Relaxed structures: Pm-3m YB6(111) on P-3m1 PtSe2(0001)

3 cells of YB6(111) on 7 of PtSe2(0001), with [11-2] along [5-4-10]; the film is strained by −1.4% and −1.4% in the plane and +1.7% along its normal. The learned potential PET-MAD placed the film on the substrate, for up to three pairs of terminations. DFT then relaxed up to 6 Å on each side of the interface, with the rest of the substrate held and the rest of the film rigid, and the same atoms of each slab alone.

The interface (90 B, 21 Pt, 42 Se and 15 Y atoms), relaxed in r2SCAN+rVV10:
168
Lattice="-1.8651 9.6915 0 -7.4606 -6.461 0 0 0 40.32" pbc="T T F"
Se -7.455 -2.155 7.321
Se -3.725 -2.155 7.321
Se -5.59 1.076 7.321
Se -1.86 1.076 7.321
Se -7.455 4.306 7.321
Se -3.725 4.306 7.321
Se -1.86 7.537 7.321
Pt -5.59 -3.232 8.626
Pt -7.455 -0.001 8.626
Pt -3.725 -0.001 8.626
Pt -9.32 3.23 8.626
Pt -5.59 3.23 8.626
Pt -1.86 3.229 8.626
Pt -3.725 6.46 8.626
Se -7.458 -4.309 9.912
Se -5.593 -1.078 9.912
Se -1.863 -1.078 9.912
Se -7.458 2.153 9.912
Se -3.728 2.153 9.912
Se -5.593 5.383 9.912
Se -1.863 5.383 9.912
Se -7.461 -2.154 12.612
Se -3.73 -2.154 12.612
Se -5.595 1.077 12.612
Se -1.865 1.077 12.612
Se -7.461 4.307 12.612
Se -3.73 4.307 12.612
Se -1.865 7.538 12.612
Pt -5.595 -3.231 13.915
Pt -7.461 0 13.915
Pt -3.73 0 13.915
Pt 0 0 13.915
Pt -5.595 3.231 13.915
Pt -1.865 3.231 13.915
Pt -3.73 6.461 13.915
Se -7.461 -4.307 15.217
Se -5.595 -1.077 15.217
Se -1.865 -1.077 15.217
Se -7.461 2.154 15.217
Se -3.73 2.154 15.217
Se -5.595 5.384 15.217
Se -1.865 5.384 15.217
Se -3.742 4.303 17.748
Se -7.438 -2.131 17.835
Se -3.781 -2.146 17.831
Se -5.591 1.028 17.83
Se -1.828 1.023 17.881
Se -7.528 4.295 17.879
Se -1.839 7.594 17.873
Pt -5.61 3.216 19.078
Pt -1.863 3.222 19.081
Pt -3.74 6.468 19.072
Pt -5.619 -3.219 19.161
Pt -7.442 0.002 19.163
Pt -3.741 -0.029 19.161
Pt -1.868 9.686 19.263
Se -3.705 2.183 20.389
Se -5.588 5.331 20.39
Se -1.922 5.391 20.382
Se -7.508 -4.222 20.507
Se -1.93 -1.166 20.501
Se -5.602 -1.082 20.476
Se -7.376 2.138 20.505
B -3.381 1.992 22.518
B -5.902 5.146 22.517
B -1.911 5.74 22.508
B -2.256 0.792 22.843
B -7.51 4.772 22.836
B -1.428 7.316 22.847
B -5.182 -3.404 22.923
B -7.815 -0.315 22.934
B -3.805 0.435 22.93
Y -7.948 -3.3 23.299
Y -2.497 -2.032 23.295
Y -6.327 2.044 23.307
B -3.58 3.308 23.508
B -4.667 4.658 23.512
B -2.952 4.918 23.505
B -0.936 0.357 23.665
B -8.533 3.84 23.664
B -1.718 8.677 23.664
B -5.396 -2.07 23.763
B -6.541 -0.781 23.767
B -4.849 -0.433 23.763
B -4.511 3.653 24.977
B -2.785 3.936 24.975
B -3.89 5.292 24.977
B -7.634 -5.497 25.114
B -8.387 2.877 25.114
B -2.62 9.03 25.115
B -6.344 -1.741 25.2
B -4.656 -1.422 25.197
B -5.774 -0.117 25.198
Y -4.983 -4.312 25.526
Y -8.688 -0.008 25.532
Y -3.119 1.032 25.537
B -7.344 -2.595 26.133
B -3.416 -1.855 26.134
B -6.018 1.175 26.134
B -0.431 2.229 26.108
B -7.165 2.464 26.11
B -5.454 2.828 26.07
B -1.595 3.531 26.065
B -4.137 6.52 26.07
B -3.59 8.18 26.11
B -7.164 -3.575 27.545
B -2.66 -1.206 27.545
B -6.961 1.506 27.546
B -5.256 1.85 27.526
B -1.404 2.557 27.517
B -6.395 3.147 27.516
B -0.851 4.195 27.524
B -5.085 6.836 27.526
B -3.392 7.175 27.517
Y -5.596 -1.088 28.051
Y -3.731 4.296 28.051
Y -1.866 9.68 28.051
B -5.913 -3.992 28.524
B -2.922 0.084 28.524
B -7.949 0.636 28.524
B -4.048 1.392 28.524
B -2.354 1.713 28.524
B -6.653 4.391 28.524
B -1.057 5.468 28.524
B -6.084 6.02 28.524
B -2.183 6.776 28.524
B -5.163 -3.334 29.934
B -7.755 -0.344 29.936
B -3.872 0.405 29.934
B -2.159 0.733 29.936
B -3.298 2.05 29.934
B -7.602 4.713 29.934
B -5.889 5.04 29.936
B -2.007 5.79 29.934
B -1.433 7.434 29.934
Y -6.216 2.145 30.425
Y -0.621 3.221 30.425
Y -4.351 7.529 30.425
B -5.408 -2.062 30.899
B -6.53 -0.769 30.902
B -4.85 -0.444 30.899
B -0.935 0.308 30.902
B -3.543 3.322 30.899
B -8.581 3.864 30.899
B -4.665 4.616 30.902
B -2.985 4.941 30.899
B -1.678 8.706 30.899
B -6.334 -1.734 32.352
B -4.665 -1.411 32.351
B -5.779 -0.132 32.354
B -0.184 0.945 32.354
B -8.396 2.896 32.351
B -4.468 3.65 32.352
B -2.8 3.973 32.351
B -3.914 5.253 32.354
B -2.603 9.034 32.352
Y -3.12 1.064 32.524
Y -6.851 5.372 32.524
Y -1.255 6.449 32.524
B -7.38 -2.645 33.13
B -3.353 -1.868 33.124
B -6.041 1.235 33.128
B -0.446 2.312 33.128
B -7.083 2.439 33.124
B -5.515 2.739 33.13
B -1.488 3.516 33.124
B -4.176 6.619 33.128
B -3.65 8.123 33.13

The strained slab of Pm-3m YB6(111) alone (90 B and 15 Y atoms), relaxed in r2SCAN+rVV10:
105
Lattice="-1.8651 9.6915 0 -7.4606 -6.461 0 0 0 24" pbc="T T F"
B -5.149 -3.413 6.763
B -7.826 -0.316 6.763
B -3.806 0.453 6.763
B -2.23 0.76 6.763
B -3.284 1.972 6.763
B -7.536 4.761 6.763
B -5.961 5.068 6.763
B -1.941 5.838 6.763
B -1.419 7.356 6.763
Y -6.215 2.137 7.388
Y -0.619 3.214 7.388
Y -4.35 7.522 7.388
B -5.407 -2.07 7.608
B -6.533 -0.765 7.608
B -4.84 -0.441 7.608
B -0.938 0.312 7.608
B -3.542 3.314 7.608
B -8.57 3.867 7.608
B -4.668 4.619 7.608
B -2.975 4.944 7.608
B -1.676 8.698 7.608
B -7.646 -5.492 9.058
B -6.351 -1.746 9.058
B -4.649 -1.42 9.057
B -5.781 -0.108 9.058
B -8.379 2.887 9.057
B -4.485 3.638 9.058
B -2.784 3.964 9.057
B -3.916 5.276 9.058
B -2.62 9.022 9.058
Y -4.985 -4.317 9.492
Y -3.12 1.067 9.492
Y -1.255 6.452 9.492
B -7.32 -2.584 10.065
B -3.438 -1.84 10.067
B -6.024 1.149 10.066
B -0.429 2.226 10.066
B -7.168 2.467 10.067
B -5.455 2.8 10.065
B -1.572 3.544 10.067
B -4.159 6.534 10.066
B -3.589 8.184 10.065
B -7.136 -3.57 11.485
B -2.676 -1.185 11.485
B -6.971 1.482 11.486
B -5.271 1.814 11.485
B -1.376 2.559 11.486
B -6.407 3.122 11.485
B -0.811 4.199 11.485
B -5.106 6.866 11.486
B -3.405 7.198 11.485
Y -5.595 -1.089 12.005
Y -3.729 4.295 12.005
Y -1.864 9.68 12.005
B -5.912 -3.993 12.478
B -2.921 0.083 12.478
B -7.948 0.635 12.479
B -4.046 1.392 12.478
B -2.352 1.712 12.479
B -6.651 4.391 12.478
B -1.056 5.467 12.478
B -6.083 6.019 12.479
B -2.181 6.776 12.478
B -5.162 -3.335 13.888
B -7.753 -0.345 13.89
B -3.87 0.405 13.888
B -2.158 0.732 13.89
B -3.296 2.049 13.888
B -7.601 4.712 13.888
B -5.888 5.04 13.89
B -2.005 5.789 13.888
B -1.431 7.434 13.888
Y -8.079 -3.24 14.379
Y -6.214 2.144 14.379
Y -4.349 7.528 14.379
B -5.406 -2.063 14.854
B -6.528 -0.769 14.856
B -4.849 -0.444 14.853
B -0.933 0.308 14.856
B -3.541 3.321 14.854
B -8.579 3.863 14.853
B -4.663 4.615 14.856
B -2.983 4.94 14.853
B -1.676 8.706 14.854
B -6.332 -1.735 16.306
B -4.664 -1.412 16.305
B -5.778 -0.132 16.308
B -0.182 0.945 16.308
B -8.394 2.896 16.305
B -4.467 3.649 16.306
B -2.799 3.973 16.305
B -3.912 5.252 16.308
B -2.602 9.034 16.306
Y -3.119 1.064 16.478
Y -6.849 5.371 16.478
Y -1.254 6.448 16.478
B -7.379 -2.646 17.084
B -3.351 -1.869 17.078
B -6.04 1.234 17.082
B -0.444 2.311 17.082
B -7.082 2.439 17.078
B -5.514 2.739 17.084
B -1.486 3.516 17.078
B -4.174 6.619 17.082
B -3.648 8.123 17.084
